Relaxed structures: P41212 Ti5Si4(001) on P213 RuGe(100)

1 cell of Ti5Si4(001) on 2 of RuGe(100), with [010] along [011]; the film is strained by +2.5% and +2.5% in the plane and −1.0% along its normal. The learned potential PET-MAD placed the film on the substrate, for up to three pairs of terminations. DFT then relaxed up to 6 Å on each side of the interface, with the rest of the substrate held and the rest of the film rigid, and the same atoms of each slab alone.

The interface (40 Ge, 40 Ru, 16 Si and 20 Ti atoms), relaxed in r2SCAN+rVV10:
116
Lattice="4.8428 4.8428 0 -4.8428 4.8428 0 0 0 50.4" pbc="T T F"
Ge 0.853 3.149 7.648
Ge 0.853 7.992 7.648
Ru -3.267 5.581 7.747
Ru 1.576 5.581 7.747
Ge -0.852 5.588 8.373
Ge 3.991 5.588 8.373
Ru -1.673 3.103 8.632
Ru -1.673 7.946 8.632
Ge 1.654 1.68 10.038
Ru 0.627 4.194 9.952
Ge 1.654 6.523 10.038
Ru 0.627 9.036 9.952
Ge -1.631 4.062 10.9
Ge 3.212 4.062 10.9
Ru -0.614 1.804 11.06
Ru -0.613 6.646 11.06
Ru -3.036 5.476 12.291
Ru 1.807 5.476 12.291
Ge 0.792 3.213 12.475
Ge 0.792 8.056 12.475
Ge -0.792 0.792 13.312
Ge -0.792 5.635 13.312
Ru -1.8 3.042 13.483
Ru 3.042 3.042 13.483
Ru -4.222 4.222 14.725
Ru 0.621 4.222 14.725
Ge 1.629 1.629 14.896
Ge 1.63 6.472 14.896
Ge -1.629 4.051 15.734
Ge 3.213 4.051 15.734
Ru -0.621 1.8 15.905
Ru -0.621 6.643 15.905
Ru -3.042 5.464 17.147
Ru 1.8 5.464 17.147
Ge 0.792 3.213 17.318
Ge 0.792 8.056 17.318
Ge -0.792 0.792 18.155
Ge -0.792 5.635 18.155
Ru -1.8 3.042 18.326
Ru 3.042 3.042 18.326
Ru -4.222 4.222 19.568
Ru 0.621 4.222 19.568
Ge 1.629 1.629 19.739
Ge 1.63 6.472 19.739
Ge -1.629 4.051 20.577
Ge 3.213 4.051 20.577
Ru -0.621 1.8 20.748
Ru -0.621 6.643 20.748
Ru -3.042 5.464 21.989
Ru 1.8 5.464 21.989
Ge 0.792 3.213 22.16
Ge 0.792 8.056 22.16
Ge -0.792 0.792 22.998
Ge -0.792 5.635 22.998
Ru -1.8 3.042 23.169
Ru 3.042 3.042 23.169
Ru -4.222 4.222 24.411
Ru 0.621 4.222 24.411
Ge 1.629 1.629 24.582
Ge 1.63 6.472 24.582
Ge -1.632 4.056 25.418
Ge 3.198 4.062 25.408
Ru -0.628 1.782 25.563
Ru -0.628 6.668 25.586
Ru 1.783 5.415 26.831
Ru -3.038 5.497 26.829
Ge 0.812 3.143 27.045
Ge 0.734 8.111 26.982
Ru -1.835 2.978 27.833
Ge 4.026 5.58 27.842
Ge -0.751 5.688 27.813
Ru 3.039 3.044 28.121
Ru -4.214 4.289 29.287
Ru 0.677 4.295 29.292
Ge 1.636 6.564 29.417
Ge 1.622 1.815 29.792
Ge -1.817 4.22 29.789
Ru -0.694 6.641 30.603
Ru -0.753 2 30.732
Ge 3.436 4.282 30.693
Si -0.215 4.375 31.476
Ti -3.178 4.648 31.858
Ti 1.762 6.03 31.955
Ti 1.757 2.955 32.455
Si -0.205 7.735 32.695
Si -1.188 2.901 33.024
Ti 4.093 5.281 33.417
Ti -0.748 5.393 33.615
Si -3.177 5.842 34.143
Si 1.698 4.879 34.261
Ti 1.65 7.717 34.618
Ti -1.471 7.756 35.005
Ti 0.23 2.906 35.412
Si -4.646 4.835 35.787
Si 0.22 5.797 35.999
Ti -2.214 5.399 36.488
Ti 2.675 5.358 36.561
Si -1.786 2.937 37.084
Si 2.116 2.931 37.274
Ti 0.189 7.805 37.649
Ti 0.193 1.254 38.031
Ti 0.176 4.394 38.429
Si -2.683 4.422 38.794
Si 3.04 4.415 38.962
Ti 2.66 6.838 39.508
Ti -2.22 6.786 39.581
Si 0.199 6.388 40.121
Si 0.188 2.51 40.29
Ti 0.258 9.267 40.536
Ti -1.451 4.434 41.083
Ti 1.692 4.473 41.316
Si 1.628 7.338 41.874
Si -3.225 6.336 41.968
Ti -0.832 6.874 42.435
Ti -0.863 1.979 42.514
Si 3.795 4.426 42.798

The strained slab of P41212 Ti5Si4(001) alone (16 Si and 20 Ti atoms), relaxed in r2SCAN+rVV10:
36
Lattice="4.8428 4.8428 0 -4.8428 4.8428 0 0 0 25.6" pbc="T T F"
Si -0.531 4.393 7.043
Ti -3.101 4.264 7.712
Ti 1.554 6.062 7.77
Si -0.308 7.699 8.394
Ti 1.427 3.096 8.454
Si -1.233 2.781 8.681
Ti 3.975 5.202 9.224
Ti -0.85 5.303 9.412
Si -3.27 5.751 9.84
Si 1.609 4.949 10.068
Ti 1.624 7.742 10.4
Ti -1.601 7.741 10.742
Ti 0.128 2.902 11.182
Si -4.739 4.82 11.553
Si 0.122 5.801 11.781
Ti -2.304 5.388 12.251
Ti 2.594 5.356 12.345
Si -1.868 2.933 12.856
Si 2.034 2.928 13.047
Ti 0.107 7.801 13.422
Ti 0.111 1.25 13.803
Ti 0.093 4.39 14.202
Si -2.766 4.418 14.567
Si 2.958 4.412 14.734
Ti 2.578 6.835 15.281
Ti -2.303 6.782 15.353
Si 0.116 6.384 15.893
Si 0.105 2.507 16.062
Ti 0.175 9.264 16.309
Ti -1.534 4.431 16.856
Ti 1.609 4.469 17.088
Si 1.546 7.334 17.646
Si -3.308 6.333 17.74
Ti -0.914 6.87 18.207
Ti -0.945 1.976 18.287
Si 3.713 4.422 18.57

The interface (40 Ge, 40 Ru, 16 Si and 20 Ti atoms), relaxed in r2SCAN+rVV10:
116
Lattice="4.8428 4.8428 0 -4.8428 4.8428 0 0 0 50.4" pbc="T T F"
Ge 0.853 3.149 7.625
Ge 0.853 7.992 7.625
Ru -3.267 5.581 7.724
Ru 1.576 5.581 7.724
Ge -0.852 5.588 8.35
Ge 3.991 5.588 8.35
Ru -1.673 3.103 8.609
Ru -1.673 7.946 8.609
Ru 0.627 4.194 9.929
Ru 0.627 9.036 9.929
Ge 1.654 1.68 10.015
Ge 1.654 6.523 10.015
Ge -1.631 4.062 10.877
Ge 3.212 4.062 10.877
Ru -0.614 1.804 11.037
Ru -0.613 6.646 11.037
Ru -3.036 5.476 12.268
Ru 1.807 5.476 12.268
Ge 0.792 3.213 12.452
Ge 0.792 8.056 12.452
Ge -0.792 0.792 13.289
Ge -0.792 5.635 13.289
Ru -1.8 3.042 13.46
Ru 3.042 3.042 13.46
Ru -4.222 4.222 14.702
Ru 0.621 4.222 14.702
Ge 1.629 1.629 14.873
Ge 1.63 6.472 14.873
Ge -1.629 4.051 15.711
Ge 3.213 4.051 15.711
Ru -0.621 1.8 15.882
Ru -0.621 6.643 15.882
Ru -3.042 5.464 17.124
Ru 1.8 5.464 17.124
Ge 0.792 3.213 17.295
Ge 0.792 8.056 17.295
Ge -0.792 0.792 18.132
Ge -0.792 5.635 18.132
Ru -1.8 3.042 18.303
Ru 3.042 3.042 18.303
Ru -4.222 4.222 19.545
Ru 0.621 4.222 19.545
Ge 1.629 1.629 19.716
Ge 1.63 6.472 19.716
Ge -1.629 4.051 20.554
Ge 3.213 4.051 20.554
Ru -0.621 1.8 20.725
Ru -0.621 6.643 20.725
Ru -3.042 5.464 21.966
Ru 1.8 5.464 21.966
Ge 0.792 3.213 22.137
Ge 0.792 8.056 22.137
Ge -0.792 0.792 22.975
Ge -0.792 5.635 22.975
Ru -1.8 3.042 23.146
Ru 3.042 3.042 23.146
Ru -4.222 4.222 24.388
Ru 0.621 4.222 24.388
Ge 1.629 1.629 24.559
Ge 1.63 6.472 24.559
Ge -1.62 4.049 25.395
Ge 3.211 4.054 25.408
Ru -0.614 6.641 25.549
Ru -0.616 1.795 25.567
Ru -3.037 5.455 26.781
Ru 1.789 5.469 26.805
Ge 0.771 3.224 26.997
Ge 0.798 8.034 26.968
Ge -0.747 5.604 27.818
Ge 4.033 5.597 27.831
Ru -1.772 3.057 27.944
Ru -1.785 7.9 27.923
Ge -3.164 6.334 29.19
Ru 0.663 8.983 29.196
Ru 0.699 4.239 29.276
Ge 1.617 6.579 29.508
Ru -0.644 1.874 30.285
Ge -1.628 4.142 30.349
Ge 3.224 4.136 30.273
Ru -0.797 6.595 30.377
Ti 1.58 2.409 31.543
Ti 1.579 5.501 31.967
Si -0.307 0.722 32.267
Si -1.237 5.534 32.497
Ti -0.825 7.992 32.797
Ti -0.898 3.099 32.934
Si 1.561 7.502 33.627
Si 1.573 3.623 33.73
Ti -3.287 5.617 34.108
Ti 3.227 5.572 34.485
Ti 0.133 5.577 34.913
Si 0.061 8.468 35.234
Si 0.071 2.697 35.419
Ti -2.344 3.071 35.962
Ti 2.535 3.121 36.034
Si -1.909 5.545 36.535
Si 2.004 5.543 36.743
Ti 0.055 0.678 37.111
Ti 0.06 7.237 37.5
Ti 0.049 4.075 37.882
Si -2.832 4.064 38.236
Si 2.917 4.073 38.457
Ti -2.303 6.501 38.954
Ti 2.512 6.536 39.01
Si 0.075 2.101 39.581
Si 0.059 5.963 39.731
Ti 0.156 8.903 40.045
Ti -1.627 4.057 40.477
Ti 1.527 4.043 40.99
Si -3.278 6.094 41.284
Si 1.561 6.858 41.356
Ti -0.873 1.67 41.981
Ti -0.906 6.435 42.049
Si 3.76 4.059 42.442
Ti -3.343 4.071 42.749
Si -0.677 4.043 42.862

The strained slab of P41212 Ti5Si4(001) alone (16 Si and 20 Ti atoms), relaxed in r2SCAN+rVV10:
36
Lattice="4.8428 4.8428 0 -4.8428 4.8428 0 0 0 25.6" pbc="T T F"
Ti 1.622 2.112 7.158
Si -0.511 0.766 7.587
Ti 1.546 5.393 7.768
Si -1.119 5.571 7.905
Ti -0.876 8.056 8.448
Ti -0.841 3.14 8.556
Si 1.575 7.486 9.159
Si 1.603 3.452 9.291
Ti -3.255 5.574 9.561
Ti 3.242 5.528 10.017
Ti 0.17 5.487 10.453
Si 0.092 8.451 10.784
Si 0.107 2.627 10.984
Ti -2.312 3.037 11.504
Ti 2.574 3.079 11.601
Si -1.874 5.502 12.079
Si 2.04 5.502 12.289
Ti 0.09 0.638 12.661
Ti 0.095 7.197 13.05
Ti 0.084 4.035 13.432
Si -2.797 4.024 13.786
Si 2.951 4.034 14.007
Ti -2.268 6.461 14.504
Ti 2.547 6.496 14.56
Si 0.11 2.061 15.132
Si 0.094 5.923 15.281
Ti 0.191 8.863 15.595
Ti -1.592 4.017 16.027
Ti 1.561 4.004 16.54
Si -3.243 6.054 16.835
Si 1.596 6.818 16.907
Ti -0.838 1.631 17.531
Ti -0.871 6.395 17.599
Si 3.795 4.02 17.993
Ti -3.308 4.031 18.299
Si -0.643 4.003 18.412

The interface (40 Ge, 40 Ru, 16 Si and 20 Ti atoms), relaxed in r2SCAN+rVV10:
116
Lattice="4.8428 4.8428 0 -4.8428 4.8428 0 0 0 50.4" pbc="T T F"
Ge 0.853 3.149 7.604
Ge 0.853 7.992 7.604
Ru -3.267 5.581 7.704
Ru 1.576 5.581 7.704
Ge -0.852 5.588 8.33
Ge 3.991 5.588 8.33
Ru -1.673 3.103 8.588
Ru -1.673 7.946 8.588
Ru 0.627 4.194 9.908
Ru 0.627 9.036 9.908
Ge 1.654 1.68 9.994
Ge 1.654 6.523 9.994
Ge -1.631 4.062 10.856
Ge 3.212 4.062 10.856
Ru -0.614 1.804 11.016
Ru -0.613 6.646 11.016
Ru -3.036 5.476 12.247
Ru 1.807 5.476 12.247
Ge 0.792 3.213 12.431
Ge 0.792 8.056 12.431
Ge -0.792 0.792 13.269
Ge -0.792 5.635 13.269
Ru -1.8 3.042 13.44
Ru 3.042 3.042 13.44
Ru -4.222 4.222 14.682
Ru 0.621 4.222 14.682
Ge 1.629 1.629 14.853
Ge 1.63 6.472 14.853
Ge -1.629 4.051 15.69
Ge 3.213 4.051 15.69
Ru -0.621 1.8 15.861
Ru -0.621 6.643 15.861
Ru -3.042 5.464 17.103
Ru 1.8 5.464 17.103
Ge 0.792 3.213 17.274
Ge 0.792 8.056 17.274
Ge -0.792 0.792 18.111
Ge -0.792 5.635 18.111
Ru -1.8 3.042 18.282
Ru 3.042 3.042 18.282
Ru -4.222 4.222 19.524
Ru 0.621 4.222 19.524
Ge 1.629 1.629 19.695
Ge 1.63 6.472 19.695
Ge -1.629 4.051 20.533
Ge 3.213 4.051 20.533
Ru -0.621 1.8 20.704
Ru -0.621 6.643 20.704
Ru -3.042 5.464 21.946
Ru 1.8 5.464 21.946
Ge 0.792 3.213 22.117
Ge 0.792 8.056 22.117
Ge -0.792 0.792 22.954
Ge -0.792 5.635 22.954
Ru -1.8 3.042 23.125
Ru 3.042 3.042 23.125
Ru -4.222 4.222 24.367
Ru 0.621 4.222 24.367
Ge 1.629 1.629 24.538
Ge 1.63 6.472 24.538
Ge -1.632 4.066 25.355
Ge 3.203 4.052 25.379
Ru -0.61 1.808 25.511
Ru -0.621 6.637 25.549
Ru -3.069 5.476 26.776
Ru 1.786 5.468 26.801
Ge 0.787 3.21 27.028
Ge 0.764 8.072 26.962
Ge -0.762 0.777 27.762
Ru -1.759 3.066 27.833
Ge -0.754 5.495 27.784
Ru -1.765 7.851 27.901
Ru -4.151 4.201 29.332
Ge -2.873 6.269 29.283
Ge 1.392 6.639 29.292
Ru 0.786 4.272 29.399
Ge -1.173 2.926 30.141
Ge 3.263 4.138 30.095
Ru -1.051 6.321 31.047
Ru 0.677 1.685 31.283
Si -2.789 4.49 31.501
Ti 2.164 6.104 31.688
Si 2.053 3.446 32.112
Ti -0.416 4.014 32.373
Ti -0.287 8.79 32.439
Si 0.136 6.404 33.168
Si -0.701 1.552 33.276
Ti -2.675 6.263 33.675
Ti -2.722 3.218 33.936
Ti 2.127 4.9 34.372
Si -0.757 4.843 34.785
Si -4.677 4.869 34.934
Ti -0.214 7.295 35.498
Ti -0.253 2.485 35.579
Si 2.17 2.888 36.057
Si 2.164 6.807 36.236
Ti -2.678 4.846 36.614
Ti 0.464 4.857 37.021
Ti 3.623 4.847 37.399
Si -1.205 6.807 37.774
Si -1.218 2.877 37.972
Ti 1.197 2.496 38.444
Ti 1.166 7.294 38.55
Si -4.069 4.863 39.064
Si 1.723 4.848 39.264
Ti -1.182 4.919 39.606
Ti -1.189 8.021 40.028
Ti -1.157 1.481 40.465
Si -3.228 6.369 40.745
Si 0.781 6.348 40.903
Ti -3.57 3.933 41.485
Ti 1.322 3.877 41.589
Si -1.127 3.623 42.092
Ti -1.32 6.296 42.308
Si 3.749 4.256 42.416
Ti 0.3 1.527 42.875

The strained slab of P41212 Ti5Si4(001) alone (16 Si and 20 Ti atoms), relaxed in r2SCAN+rVV10:
36
Lattice="4.8428 4.8428 0 -4.8428 4.8428 0 0 0 25.6" pbc="T T F"
Si -2.679 4.192 7.08
Ti 2.192 6.412 7.244
Si 2.176 3.833 7.568
Ti -0.312 3.961 7.952
Ti -0.191 8.847 8.014
Si 0.133 6.423 8.668
Si -0.63 1.584 8.762
Ti -2.715 6.399 9.018
Ti -2.694 3.222 9.542
Ti 2.185 5.055 10.028
Si -0.782 4.934 10.288
Si -4.643 4.951 10.449
Ti -0.205 7.382 11.026
Ti -0.252 2.575 11.087
Si 2.171 2.947 11.56
Si 2.168 6.898 11.813
Ti -2.669 4.934 12.142
Ti 0.471 4.936 12.556
Ti 3.63 4.926 12.934
Si -1.198 6.886 13.309
Si -1.211 2.956 13.507
Ti 1.204 2.575 13.979
Ti 1.173 7.373 14.085
Si -4.062 4.943 14.6
Si 1.73 4.927 14.799
Ti -1.175 4.998 15.141
Ti -1.182 8.101 15.563
Ti -1.15 1.561 16
Si -3.221 6.449 16.28
Si 0.788 6.427 16.438
Ti -3.563 4.013 17.02
Ti 1.329 3.957 17.124
Si -1.12 3.702 17.627
Ti -1.313 6.375 17.843
Si 3.756 4.335 17.951
Ti 0.307 1.607 18.41
